Relaxed structures from a DFT study of the I2 stacking fault on (0001) in a random hcp Ru0.917Al0.083 alloy

They can include metastable forms and reference structures, such as a clean host or a free molecule. Learned potentials proposed many of the starting structures, and made any amorphous part.

The alloy (Al6Ru66), relaxed in r2SCAN:
72
Lattice="8.1043 -4.679 0 0 9.358 0 -1.3507 -0.7798 12.9245" pbc="T T T"
Ru 2.737 -0.051 1.046
Al 6.778 2.311 1.049
Ru 4.067 -2.342 1.136
Ru 6.774 -2.331 1.11
Ru 5.361 -0.074 1.107
Ru 0.011 -0.003 1.072
Ru 1.337 2.36 1.09
Ru 4.063 2.363 1.115
Ru 0.029 4.607 1.093
Ru 2.68 4.656 1.115
Ru 5.397 4.689 1.079
Ru 1.416 7.024 1.099
Ru 2.703 -1.564 3.247
Al 1.359 0.786 3.232
Ru 4.067 0.801 3.216
Ru -0.003 3.124 3.247
Ru 2.728 3.126 3.225
Ru 5.399 3.124 3.222
Ru 1.344 5.458 3.24
Ru 0 7.795 3.247
Ru 6.748 -3.896 3.257
Ru 5.411 -1.561 3.257
Ru 6.754 0.784 3.267
Ru 4.052 5.45 3.254
Ru 4.048 -2.331 5.349
Ru 1.344 7.032 5.336
Ru 6.764 -2.345 5.364
Ru -0.001 -0.001 5.423
Ru 2.689 0.002 5.376
Ru 5.413 -0.004 5.371
Ru 1.331 2.341 5.417
Al 4.051 2.343 5.389
Ru 6.758 2.336 5.354
Ru 0.001 4.681 5.373
Ru 2.697 4.705 5.36
Ru 5.398 4.692 5.364
Ru 6.743 -3.894 7.526
Ru 5.412 -1.566 7.509
Al 2.677 -1.545 7.509
Ru 1.334 0.786 7.521
Ru 6.749 0.779 7.519
Ru -0.013 3.134 7.537
Ru 1.348 5.45 7.522
Ru 4.047 5.462 7.507
Ru -0.016 7.799 7.532
Ru 4.077 0.772 7.553
Ru 2.707 3.129 7.563
Ru 5.384 3.117 7.55
Ru 0.008 -0.004 9.635
Ru 1.34 2.332 9.637
Ru 4.047 2.34 9.645
Ru 6.751 2.335 9.643
Ru -0.008 4.676 9.65
Al 4.095 -2.361 9.71
Ru 6.782 -2.364 9.662
Ru 2.709 -0.018 9.69
Ru 5.401 0.002 9.662
Ru 2.685 4.686 9.652
Ru 5.425 4.663 9.668
Ru 1.36 7.016 9.679
Ru 6.773 0.771 11.749
Ru 6.686 -3.912 11.808
Ru 2.663 -1.52 11.841
Al 1.314 0.811 11.835
Ru 4.057 0.764 11.781
Ru -0.024 3.185 11.827
Ru 2.733 3.176 11.799
Ru 5.395 3.164 11.797
Ru 1.323 5.443 11.77
Ru 4.061 5.421 11.826
Ru -0.032 7.769 11.827
Ru 5.435 -1.519 11.864

The alloy (Al6Ru66), relaxed in r2SCAN:
72
Lattice="8.1043 -4.679 0 0 9.358 0 0 -1.5597 12.9293" pbc="T T T"
Ru 6.747 -3.874 1.04
Ru 2.734 -1.588 1.008
Ru 5.39 -1.531 1.002
Ru 6.731 0.729 1.032
Ru 1.342 0.794 1.029
Ru 0.022 3.113 1.015
Ru 5.353 3.117 1.01
Ru 1.394 5.432 1.01
Ru 4.057 5.446 1.011
Ru 4.094 0.777 1.065
Ru 2.703 3.145 1.093
Al 8.078 3.104 1.085
Al 2.698 -0.007 3.218
Ru 5.442 -0.022 3.193
Ru 6.759 2.345 3.233
Ru 1.336 2.381 3.247
Ru 4.04 2.387 3.207
Ru 2.683 4.67 3.235
Ru 8.055 -4.649 3.271
Ru 4.072 -2.373 3.277
Ru 6.762 -2.358 3.259
Ru 8.095 0.023 3.267
Ru 5.431 4.67 3.259
Ru 1.342 6.969 3.26
Ru 5.396 -3.113 5.371
Ru 1.353 -0.78 5.422
Ru 4.038 -0.78 5.394
Ru 6.763 -0.785 5.399
Ru 0.009 1.546 5.384
Ru 2.681 1.554 5.425
Al 5.399 1.561 5.351
Ru 8.101 1.554 5.403
Ru 1.352 3.906 5.4
Ru 4.05 3.917 5.402
Ru 6.748 3.905 5.395
Ru 2.691 6.255 5.35
Ru 8.097 -4.672 7.542
Al 4.013 -2.316 7.511
Ru 6.752 -2.345 7.498
Ru 2.68 0.011 7.533
Ru 4.061 2.348 7.549
Ru 1.335 2.361 7.521
Ru 0 4.683 7.512
Ru 2.696 4.666 7.534
Ru 5.397 4.683 7.503
Ru 1.334 7.028 7.529
Ru 5.431 0.003 7.558
Ru 6.736 2.342 7.551
Ru 1.363 -0.782 9.646
Ru 2.691 1.559 9.645
Al 5.43 -3.132 9.688
Ru 4.063 -0.784 9.687
Ru 6.766 -0.771 9.68
Ru 0.028 1.539 9.677
Ru 5.409 1.559 9.651
Ru 1.347 3.897 9.675
Ru 4.035 3.902 9.689
Ru 6.775 3.891 9.691
Ru 0.003 6.237 9.697
Ru 2.697 6.238 9.695
Ru 8.099 -4.673 11.835
Ru 4.05 -2.351 11.828
Ru 6.76 -2.351 11.833
Al 2.711 0.012 11.831
Ru 5.422 0.007 11.814
Ru 8.103 0.012 11.785
Ru 1.337 2.343 11.803
Ru 4.069 2.34 11.795
Ru 6.76 2.33 11.793
Ru 2.705 4.681 11.821
Ru 5.41 4.677 11.82
Ru 1.351 7.01 11.823

The alloy (Al6Ru66), relaxed in r2SCAN:
72
Lattice="8.1043 -4.679 0 0 9.358 0 1.3507 -0.7798 12.9275" pbc="T T T"
Ru 5.407 -1.567 1.017
Ru 8.114 -1.576 1.039
Ru 1.381 0.803 1.03
Ru 6.735 0.788 1.039
Ru 5.386 3.101 1.028
Al 8.099 3.115 1.05
Ru 1.353 5.46 1.027
Ru 4.041 5.456 1.023
Ru 6.758 5.45 1.046
Ru 2.707 7.789 1.034
Ru 4.024 0.791 1.064
Ru 2.702 3.08 1.05
Ru 8.017 -3.143 3.187
Ru 4.083 -0.815 3.188
Ru 6.757 -0.755 3.164
Ru 5.4 1.516 3.181
Ru 8.122 1.536 3.189
Ru 6.725 3.916 3.201
Ru 1.336 3.962 3.172
Ru 4.067 3.952 3.173
Ru 2.694 6.238 3.163
Ru 5.398 6.233 3.169
Ru 1.329 8.574 3.206
Al 2.681 1.565 3.287
Ru 5.388 0.011 5.347
Ru 8.143 -4.644 5.385
Ru 6.811 -2.346 5.358
Ru 8.132 -0.064 5.382
Ru 2.69 -0.05 5.43
Al 6.783 2.343 5.365
Ru 4.072 2.37 5.429
Ru 2.709 4.663 5.406
Ru 5.383 4.689 5.395
Ru 1.409 7.038 5.404
Ru 4.014 7 5.35
Ru 1.333 2.348 5.457
Ru 8.092 -1.562 7.54
Ru 2.696 -1.55 7.544
Al 5.377 -1.548 7.481
Ru 4.042 0.789 7.548
Ru 2.693 3.136 7.54
Ru 1.346 5.468 7.538
Ru 6.739 5.465 7.522
Ru 1.346 0.787 7.566
Ru 6.786 0.788 7.565
Ru 5.41 3.123 7.556
Ru 8.089 3.124 7.564
Ru 4.055 5.453 7.569
Ru 2.708 0.009 9.639
Ru 4.035 2.344 9.644
Ru 8.127 -4.686 9.675
Al 6.777 -2.361 9.712
Ru 4.057 -2.34 9.704
Ru 5.426 -0.018 9.661
Ru 8.105 0.007 9.668
Ru 1.376 2.329 9.697
Ru 6.754 2.343 9.664
Ru 2.702 4.677 9.659
Ru 5.383 4.683 9.682
Ru 1.343 7.017 9.697
Ru 2.7 -1.558 11.807
Ru 1.338 0.786 11.841
Al 4.064 0.784 11.779
Ru 6.766 0.785 11.817
Ru 2.69 3.127 11.838
Ru 5.412 3.122 11.823
Ru 8.1 3.112 11.808
Ru 1.343 5.465 11.787
Ru 4.05 5.468 11.848
Ru 5.404 -1.565 11.859
Ru 8.111 -1.555 11.89
Ru 6.756 5.452 11.861

The alloy (Al6Ru66), relaxed in r2SCAN:
72
Lattice="8.1043 -4.679 0 0 9.358 0 -1.3507 0.7798 12.9314" pbc="T T T"
Ru 1.373 0.808 1.036
Ru 6.752 -3.898 1.062
Ru 5.406 -1.567 1.053
Ru 4.017 0.787 1.067
Ru 6.74 0.782 1.063
Ru 0.012 3.109 1.063
Ru 2.702 3.095 1.057
Ru 5.393 3.101 1.061
Ru 1.36 5.458 1.056
Ru 4.043 5.451 1.064
Al 0 7.796 1.05
Ru 2.717 7.787 1.051
Ru 1.367 -0.771 3.201
Ru 4.055 -0.783 3.176
Ru 6.762 -0.779 3.165
Ru -0.002 1.565 3.17
Ru 5.421 1.569 3.171
Ru 1.343 3.907 3.18
Ru 4.075 3.911 3.164
Ru 6.743 3.898 3.2
Ru 2.704 6.247 3.162
Ru 5.394 6.235 3.189
Ru -0.021 6.26 3.208
Al 2.709 1.577 3.255
Ru 6.778 -3.867 5.326
Ru 2.715 -1.566 5.28
Ru 5.391 -1.535 5.315
Ru 6.756 0.718 5.344
Ru 0.013 3.115 5.286
Ru 1.351 5.464 5.321
Ru 4.005 5.515 5.339
Ru 0.059 7.829 5.301
Ru 1.308 0.795 5.354
Ru 4.063 0.757 5.372
Al 5.418 3.126 5.386
Ru 2.651 3.166 5.382
Al 2.654 -0.025 7.49
Ru 5.455 0.022 7.494
Ru 2.695 4.681 7.518
Ru 4.084 6.975 7.52
Ru -0.07 9.365 7.521
Ru 6.719 -2.363 7.575
Ru 4.036 2.334 7.569
Ru 6.783 2.317 7.597
Ru 1.353 2.364 7.575
Ru -0.009 4.708 7.57
Ru 5.393 4.705 7.588
Ru 1.309 6.963 7.574
Ru 1.359 -0.783 9.714
Al 4.093 -0.8 9.703
Ru 6.771 -0.803 9.719
Ru 2.725 1.54 9.667
Ru 0.007 1.554 9.655
Ru 5.398 1.557 9.689
Ru 1.352 3.903 9.674
Ru 4.043 3.899 9.715
Ru 6.753 3.895 9.708
Ru 0.005 6.232 9.698
Ru 5.416 6.229 9.693
Ru 2.69 6.254 9.701
Ru 6.736 -2.336 11.826
Al 1.36 2.343 11.783
Ru 4.069 2.342 11.819
Ru 6.741 2.337 11.795
Ru -0.014 4.681 11.832
Ru 2.714 4.688 11.811
Ru 5.406 4.669 11.811
Ru 1.357 7.023 11.829
Ru 0.001 9.347 11.806
Ru 2.706 -0.011 11.86
Ru 5.406 -0.002 11.878
Ru 4.058 7.012 11.88

The alloy (Al6Ru66), relaxed in r2SCAN:
72
Lattice="8.1043 -4.679 0 0 9.358 0 0 1.5597 12.9327" pbc="T T T"
Ru 5.411 -1.56 1.048
Ru 1.369 0.811 1.039
Ru 1.364 5.46 1.038
Ru 6.757 5.465 1.047
Ru 4.012 0.778 1.058
Ru 6.748 0.778 1.068
Ru 0.008 3.114 1.061
Ru 2.698 3.096 1.05
Ru 5.391 3.106 1.061
Ru 4.051 5.466 1.056
Al 0.008 7.798 1.064
Ru 2.726 7.792 1.059
Ru 8.099 -3.116 3.208
Ru 4.054 -0.786 3.208
Ru 6.76 -0.78 3.19
Al 2.717 1.574 3.234
Ru 5.43 1.571 3.168
Ru 8.096 1.565 3.233
Ru 1.341 3.906 3.212
Ru 4.081 3.927 3.179
Ru 6.745 3.903 3.202
Ru 2.703 6.236 3.178
Ru 5.4 6.238 3.203
Ru 1.355 8.579 3.229
Ru 5.405 -1.558 5.299
Ru 8.102 -1.563 5.321
Ru 6.762 0.768 5.344
Ru 8.102 3.111 5.323
Ru 1.352 5.463 5.323
Ru 4.053 5.488 5.337
Ru 6.729 5.462 5.331
Ru 2.705 7.799 5.305
Ru 1.358 0.78 5.367
Ru 4.037 0.765 5.351
Ru 2.694 3.12 5.359
Al 5.394 3.105 5.384
Ru 8.092 -3.133 7.473
Al 4.012 -0.82 7.497
Ru 6.784 -0.802 7.457
Ru 5.385 1.527 7.514
Ru 2.69 1.612 7.472
Ru 8.081 1.561 7.471
Ru 1.354 3.902 7.483
Ru 4.01 3.927 7.528
Ru 6.774 3.907 7.512
Ru 2.648 6.182 7.471
Ru 5.437 6.215 7.489
Ru 1.297 8.565 7.476
Ru 2.711 4.716 9.635
Ru 6.764 -2.376 9.693
Ru 2.657 0.015 9.729
Al 5.45 -0.001 9.684
Ru 1.314 2.315 9.652
Ru 4.084 2.336 9.668
Ru 6.786 2.353 9.709
Ru 0.047 4.689 9.734
Ru 5.374 4.697 9.729
Ru 1.378 7.015 9.705
Ru 4.035 6.984 9.732
Ru 0.001 9.363 9.718
Ru 8.093 -1.547 11.844
Ru 1.363 0.781 11.832
Al 2.704 3.131 11.77
Ru 5.418 3.127 11.85
Ru 8.096 3.129 11.832
Ru 6.767 5.456 11.85
Ru 2.705 7.808 11.848
Ru 5.407 -1.551 11.884
Ru 4.066 0.77 11.865
Ru 6.755 0.785 11.879
Ru 1.339 5.463 11.865
Ru 4.066 5.473 11.859

The alloy (Al6Ru66), relaxed in r2SCAN:
72
Lattice="8.1043 -4.679 0 0 9.358 0 1.3507 0.7798 12.9318" pbc="T T T"
Ru 4.012 0.779 1.044
Al 8.109 3.112 1.042
Ru 5.412 -1.562 1.092
Ru 8.109 -1.565 1.07
Ru 1.377 0.815 1.065
Ru 6.75 0.778 1.084
Ru 2.704 3.072 1.065
Ru 5.394 3.103 1.072
Ru 1.36 5.458 1.074
Ru 4.051 5.462 1.086
Ru 6.761 5.461 1.075
Ru 2.716 7.794 1.071
Ru 8.103 -3.116 3.211
Ru 4.055 -0.782 3.221
Ru 6.762 -0.775 3.184
Ru 5.427 1.563 3.168
Ru 8.104 1.565 3.234
Ru 1.348 3.907 3.196
Ru 4.068 3.924 3.171
Ru 6.748 3.91 3.2
Ru 2.702 6.239 3.186
Ru 5.398 6.235 3.201
Ru 1.355 8.584 3.225
Al 2.712 1.566 3.258
Ru 5.403 -1.551 5.32
Ru 8.106 -1.557 5.333
Al 5.398 3.12 5.336
Ru 8.11 3.116 5.338
Ru 2.701 7.805 5.316
Ru 1.339 0.783 5.414
Ru 4.046 0.777 5.373
Ru 6.762 0.77 5.362
Ru 2.679 3.124 5.392
Ru 1.362 5.461 5.374
Ru 4.051 5.485 5.36
Ru 6.739 5.481 5.357
Ru 8.081 -3.108 7.49
Al 4.023 -0.764 7.505
Ru 6.747 -0.785 7.473
Ru 2.678 1.563 7.475
Ru 5.424 1.565 7.503
Ru 8.108 1.561 7.467
Ru 1.333 3.909 7.489
Ru 4.061 3.896 7.502
Ru 6.737 3.907 7.498
Ru 2.708 6.231 7.484
Ru 5.388 6.252 7.477
Ru 1.336 8.586 7.484
Ru 8.171 -1.551 9.631
Ru 1.365 0.771 9.642
Ru 6.756 0.802 9.638
Ru 2.668 3.142 9.591
Ru 5.432 3.135 9.568
Ru 8.097 3.128 9.633
Ru 1.369 5.438 9.645
Ru 4.017 5.393 9.644
Al 5.434 -1.614 9.722
Ru 4.063 0.742 9.66
Ru 6.804 5.378 9.668
Ru 2.646 7.799 9.673
Al 4.05 2.36 11.737
Ru 2.712 -0.01 11.813
Ru 8.073 4.706 11.825
Ru 1.351 6.981 11.797
Ru 6.769 -2.373 11.907
Ru 5.427 0.012 11.885
Ru 8.105 0.004 11.866
Ru 1.292 2.318 11.861
Ru 6.794 2.311 11.858
Ru 2.688 4.733 11.852
Ru 5.418 4.759 11.865
Ru 4.021 7.003 11.909

The alloy (Al6Ru66), relaxed in r2SCAN:
72
Lattice="8.1053 -4.6796 0 0 9.3592 0 -1.3509 -0.7799 12.9294" pbc="T T T"
Al -0.043 0.002 0.999
Ru 2.697 0.011 1.039
Ru 4.046 -2.366 1.14
Ru 6.696 -2.297 1.097
Ru 5.427 0.014 1.145
Ru 4.027 2.333 1.101
Ru 6.752 2.279 1.086
Ru 1.374 2.393 1.073
Ru -0.01 4.683 1.071
Ru 2.712 4.688 1.1
Ru 5.332 4.679 1.09
Ru 1.385 6.984 1.119
Ru 6.788 -3.898 3.249
Ru 2.692 -1.577 3.246
Ru 5.398 -1.549 3.222
Al 1.394 0.79 3.223
Ru 6.748 0.778 3.221
Ru -0.014 3.111 3.241
Ru 2.715 3.121 3.246
Ru 5.411 3.123 3.231
Ru 0.009 7.813 3.241
Ru 4.075 0.794 3.255
Ru 1.344 5.455 3.259
Ru 4.061 5.466 3.253
Ru 2.705 4.69 5.333
Ru 5.412 4.693 5.342
Ru 4.038 -2.345 5.357
Ru 6.769 -2.348 5.356
Ru 0.011 -0.004 5.414
Ru 2.691 -0.008 5.395
Al 5.406 0.004 5.401
Ru 1.358 2.345 5.425
Ru 4.057 2.372 5.358
Ru 6.757 2.362 5.364
Ru 0.005 4.669 5.35
Ru 1.35 7.03 5.371
Ru 6.77 -3.89 7.542
Ru 2.687 -1.555 7.539
Ru 1.349 0.786 7.486
Ru 0 3.129 7.494
Ru 2.703 3.118 7.523
Ru 5.412 3.098 7.509
Ru 1.335 5.469 7.522
Al 4.052 5.459 7.515
Ru -0.003 7.797 7.528
Ru 5.425 -1.562 7.554
Ru 4.051 0.791 7.57
Ru 6.745 0.784 7.562
Ru 6.757 -2.354 9.649
Ru 4.059 2.341 9.646
Ru 1.352 7.029 9.638
Ru 4.036 -2.352 9.672
Ru -0.009 -0.011 9.663
Ru 2.7 -0.001 9.662
Ru 5.396 0 9.651
Al 1.351 2.345 9.694
Ru 6.757 2.337 9.657
Ru 0.006 4.686 9.652
Ru 2.69 4.71 9.679
Ru 5.391 4.678 9.663
Ru 6.755 -3.873 11.76
Ru 5.453 -1.572 11.793
Ru 1.334 0.744 11.84
Ru 4.07 0.845 11.786
Ru 6.75 0.768 11.792
Ru -0.048 3.119 11.845
Ru 5.378 3.097 11.754
Ru 1.316 5.427 11.803
Ru 4.094 5.402 11.784
Ru 0.003 7.774 11.785
Al 2.728 -1.59 11.867
Ru 2.739 3.126 11.863

The alloy (Al6Ru66), relaxed in r2SCAN:
72
Lattice="8.1053 -4.6796 0 0 9.3592 0 0 -1.5599 12.9308" pbc="T T T"
Ru 6.714 -3.881 1.015
Ru 8.042 -1.514 1.005
Al 1.326 0.814 1.035
Ru 6.748 0.792 0.991
Ru 2.755 3.148 1.011
Ru 5.392 3.135 1
Ru 1.328 5.456 1.042
Ru 4.047 5.475 0.998
Ru 0.006 7.759 1.027
Ru 2.688 -1.609 1.057
Ru 5.427 -1.574 1.081
Ru 4.088 0.8 1.088
Ru 6.766 -2.389 3.157
Ru 4.062 2.361 3.217
Ru 0.044 4.689 3.2
Ru 1.349 6.964 3.219
Ru 8.07 -4.699 3.253
Ru 4.102 -2.346 3.255
Al 2.7 -0.018 3.257
Ru 5.386 -0.006 3.255
Ru 1.343 2.38 3.273
Ru 6.781 2.354 3.264
Ru 2.679 4.647 3.272
Ru 5.428 4.665 3.285
Ru 5.393 -3.136 5.392
Ru 1.358 -0.797 5.429
Ru 4.046 -0.792 5.405
Al 6.764 -0.796 5.367
Ru 0.024 1.544 5.378
Ru 2.712 1.561 5.426
Ru 5.415 1.574 5.388
Ru 8.103 1.567 5.396
Ru 1.354 3.887 5.38
Ru 4.064 3.907 5.369
Ru 6.764 3.906 5.368
Ru 2.704 6.248 5.402
Ru 6.788 -2.338 7.535
Ru 0.019 0.01 7.545
Ru 2.696 0.001 7.488
Ru 1.354 2.345 7.5
Ru 4.06 2.332 7.512
Ru 6.757 2.315 7.525
Ru 2.69 4.686 7.511
Al 5.407 4.675 7.529
Ru 1.347 7.021 7.522
Ru 4.043 -2.332 7.554
Ru 5.41 0.012 7.571
Ru 8.1 -0.004 7.555
Ru 2.702 6.249 9.643
Ru 5.399 -3.126 9.674
Ru 8.096 -3.13 9.676
Ru 1.334 -0.789 9.687
Ru 4.05 -0.774 9.663
Ru 6.751 -0.775 9.656
Al 2.699 1.559 9.661
Ru 5.417 1.567 9.693
Ru 1.35 3.916 9.702
Ru 4.039 3.922 9.69
Ru 6.738 3.902 9.694
Ru 0.002 6.238 9.687
Ru 8.099 -4.683 11.789
Al 4.046 -2.335 11.844
Ru 6.746 -2.317 11.793
Ru 2.682 0.01 11.8
Ru 5.405 0.008 11.807
Ru 8.1 -0.002 11.799
Ru 1.359 2.319 11.814
Ru 4.045 2.347 11.835
Ru 6.766 2.331 11.804
Ru 2.706 4.685 11.814
Ru 5.393 4.673 11.793
Ru 1.327 7.035 11.791

The alloy (Al6Ru66), relaxed in r2SCAN:
72
Lattice="8.1053 -4.6796 0 0 9.3592 0 1.3509 -0.7799 12.9262" pbc="T T T"
Ru 2.731 -1.568 1.045
Ru 8.112 -1.56 1.024
Al 1.323 0.752 1.042
Ru 6.745 0.773 1.014
Ru 2.688 3.098 1.029
Ru 5.398 3.112 1.031
Ru 8.084 3.098 1.029
Ru 6.738 5.439 1.013
Ru 1.349 5.462 1.028
Ru 4.045 5.469 1.022
Ru 5.408 -1.57 1.052
Ru 4.044 0.78 1.062
Ru 8.106 1.574 3.139
Ru 5.429 -3.132 3.172
Ru 8.036 -3.111 3.218
Ru 4.1 -0.807 3.157
Ru 6.731 -0.804 3.184
Ru 5.452 1.544 3.174
Ru 1.374 3.905 3.161
Ru 6.774 3.902 3.17
Ru 4.072 3.956 3.185
Ru 2.661 6.221 3.155
Ru 1.314 8.524 3.212
Al 2.738 1.56 3.286
Ru 8.178 -4.679 5.334
Ru 5.384 4.663 5.347
Ru 4.041 -2.321 5.437
Ru 6.763 -2.309 5.353
Ru 5.356 0.008 5.383
Al 8.097 0.054 5.353
Ru 1.322 2.36 5.421
Ru 6.725 2.421 5.405
Ru 2.759 4.67 5.388
Ru 1.398 7.09 5.386
Ru 2.717 -0.04 5.458
Ru 4.098 2.378 5.457
Al 6.759 -3.903 7.498
Ru 8.128 -1.555 7.54
Ru 4.05 0.8 7.531
Ru 2.704 3.121 7.516
Ru 5.413 3.102 7.544
Ru 2.701 -1.56 7.552
Ru 5.394 -1.555 7.561
Ru 1.359 0.788 7.556
Ru 6.762 0.785 7.567
Ru 8.105 3.097 7.55
Ru 1.34 5.459 7.557
Ru 4.048 5.469 7.551
Ru 4.059 -2.342 9.649
Ru 6.755 -2.344 9.682
Ru 2.682 -0.006 9.7
Ru 5.409 0.004 9.655
Ru 8.105 -0.006 9.657
Ru 1.335 2.325 9.677
Al 4.042 2.347 9.685
Ru 6.767 2.336 9.702
Ru 2.694 4.698 9.673
Ru 5.398 4.694 9.687
Ru 8.094 4.68 9.679
Ru 1.344 7.013 9.672
Al 5.404 -1.56 11.821
Ru 8.115 -1.549 11.84
Ru 1.344 0.766 11.804
Ru 4.04 0.78 11.808
Ru 6.767 0.78 11.814
Ru 2.705 3.111 11.845
Ru 8.104 3.111 11.841
Ru 1.349 5.447 11.824
Ru 4.048 5.437 11.835
Ru 6.746 5.437 11.808
Ru 2.672 7.796 11.794
Ru 5.391 3.111 11.872

The alloy (Al6Ru66), relaxed in r2SCAN:
72
Lattice="8.1053 -4.6796 0 0 9.3592 0 -1.3509 0.7799 12.9245" pbc="T T T"
Al 1.339 0.759 1.008
Ru 0.003 3.119 1.05
Ru 2.696 3.104 1.029
Ru 5.398 -1.578 1.079
Ru 4.044 0.782 1.061
Ru 6.753 0.778 1.07
Ru 5.407 3.111 1.052
Ru 6.735 5.441 1.061
Ru 1.351 5.466 1.056
Ru 4.057 5.479 1.055
Ru -0.014 7.78 1.05
Ru 2.733 7.768 1.067
Ru 5.415 -3.127 3.183
Ru 1.369 -0.753 3.185
Ru 4.055 -0.79 3.179
Ru 6.754 -0.764 3.181
Ru 0.015 1.557 3.186
Ru 5.426 1.586 3.17
Ru 1.332 3.904 3.182
Ru 4.071 3.916 3.175
Ru 6.758 3.895 3.185
Ru -0.003 6.228 3.17
Ru 2.7 6.233 3.173
Al 2.735 1.576 3.26
Ru 6.763 -3.898 5.339
Ru 5.418 -1.556 5.303
Ru -0.001 3.081 5.317
Ru 5.353 3.167 5.32
Ru 4.032 5.447 5.298
Ru 1.424 5.479 5.33
Ru 2.668 7.813 5.268
Ru 0.048 7.858 5.322
Ru 1.301 0.776 5.386
Ru 4.103 0.762 5.39
Al 6.797 0.805 5.387
Ru 2.718 3.17 5.377
Ru 5.379 0.001 7.55
Ru 1.353 2.327 7.517
Ru 4.041 2.343 7.537
Ru 2.691 4.644 7.522
Ru -0.018 4.686 7.54
Ru 1.27 6.997 7.541
Al 4.032 7.014 7.488
Ru -0.005 9.338 7.529
Ru 6.787 -2.337 7.553
Ru 2.683 0.054 7.589
Ru 6.752 2.369 7.59
Ru 5.451 4.653 7.568
Ru 4.054 -0.78 9.677
Ru 6.746 -0.796 9.687
Ru -0.02 1.553 9.709
Ru 2.711 1.575 9.69
Ru 5.403 1.55 9.719
Al 1.332 3.915 9.665
Ru 4.063 3.904 9.718
Ru 6.74 3.889 9.695
Ru 5.392 6.237 9.703
Ru -0.005 6.25 9.689
Ru 2.699 6.255 9.695
Ru 1.362 8.566 9.667
Ru 6.748 -2.346 11.796
Al 2.702 -0.004 11.831
Ru 5.413 0.003 11.84
Ru 1.342 2.348 11.804
Ru 4.069 2.346 11.811
Ru 6.756 2.329 11.827
Ru 1.352 6.986 11.816
Ru 4.048 7.001 11.813
Ru -0.021 9.35 11.773
Ru -0.003 4.673 11.868
Ru 2.698 4.674 11.862
Ru 5.408 4.678 11.85

The alloy (Al6Ru66), relaxed in r2SCAN:
72
Lattice="8.1053 -4.6796 0 0 9.3592 0 0 1.5599 12.9319" pbc="T T T"
Al 1.336 0.755 1.02
Ru 0.01 3.123 1.048
Ru 2.701 3.109 1.024
Ru 8.095 3.108 1.041
Ru 6.742 5.444 1.05
Ru 1.357 5.46 1.036
Ru 5.399 -1.576 1.072
Ru 4.041 0.779 1.056
Ru 6.753 0.778 1.064
Ru 5.404 3.121 1.065
Ru 4.054 5.47 1.05
Ru 2.732 7.762 1.083
Ru 4.063 -0.797 3.18
Ru 6.767 -0.773 3.173
Ru 0.024 1.561 3.212
Al 2.735 1.577 3.221
Ru 5.434 1.587 3.18
Ru 1.335 3.909 3.202
Ru 4.077 3.919 3.191
Ru 6.762 3.896 3.196
Ru 0.008 6.223 3.174
Ru 2.708 6.227 3.196
Ru 5.412 6.237 3.225
Ru 1.362 8.589 3.229
Ru 5.393 -1.566 5.312
Ru 4.043 0.773 5.347
Ru 0.02 3.115 5.345
Ru 5.406 3.143 5.34
Ru 8.092 3.129 5.322
Ru 1.358 5.452 5.333
Ru 4.063 5.476 5.314
Ru 6.76 5.463 5.324
Ru 2.71 7.797 5.33
Ru 1.361 0.785 5.364
Al 6.754 0.787 5.375
Ru 2.709 3.125 5.351
Ru 2.728 1.591 7.447
Ru 1.324 3.908 7.445
Ru 6.779 3.867 7.447
Ru 6.759 -0.799 7.528
Ru 4.029 -0.734 7.475
Ru 0.012 1.543 7.481
Ru 5.359 1.575 7.539
Ru 4.044 3.846 7.48
Al 5.393 6.228 7.527
Ru 0.052 6.258 7.527
Ru 2.655 6.27 7.452
Ru 1.343 8.555 7.502
Al 2.68 4.697 9.646
Ru 6.762 -2.302 9.705
Ru 2.665 -0.027 9.667
Ru 5.422 -0.024 9.654
Ru 8.042 -0.004 9.689
Ru 1.304 2.295 9.724
Ru 6.743 2.336 9.729
Ru 4.08 2.376 9.675
Ru 5.437 4.666 9.746
Ru 8.094 4.673 9.707
Ru 1.321 7.072 9.686
Ru 4.046 7.06 9.723
Ru 8.098 -1.558 11.806
Ru 1.347 0.782 11.816
Al 4.053 0.772 11.824
Ru 2.687 3.124 11.812
Ru 5.415 3.138 11.838
Ru 2.712 7.776 11.826
Ru 5.402 -1.582 11.863
Ru 6.758 0.793 11.865
Ru 1.349 5.453 11.886
Ru 4.049 5.457 11.861
Ru 6.759 5.462 11.886
Ru 0.007 7.79 11.866
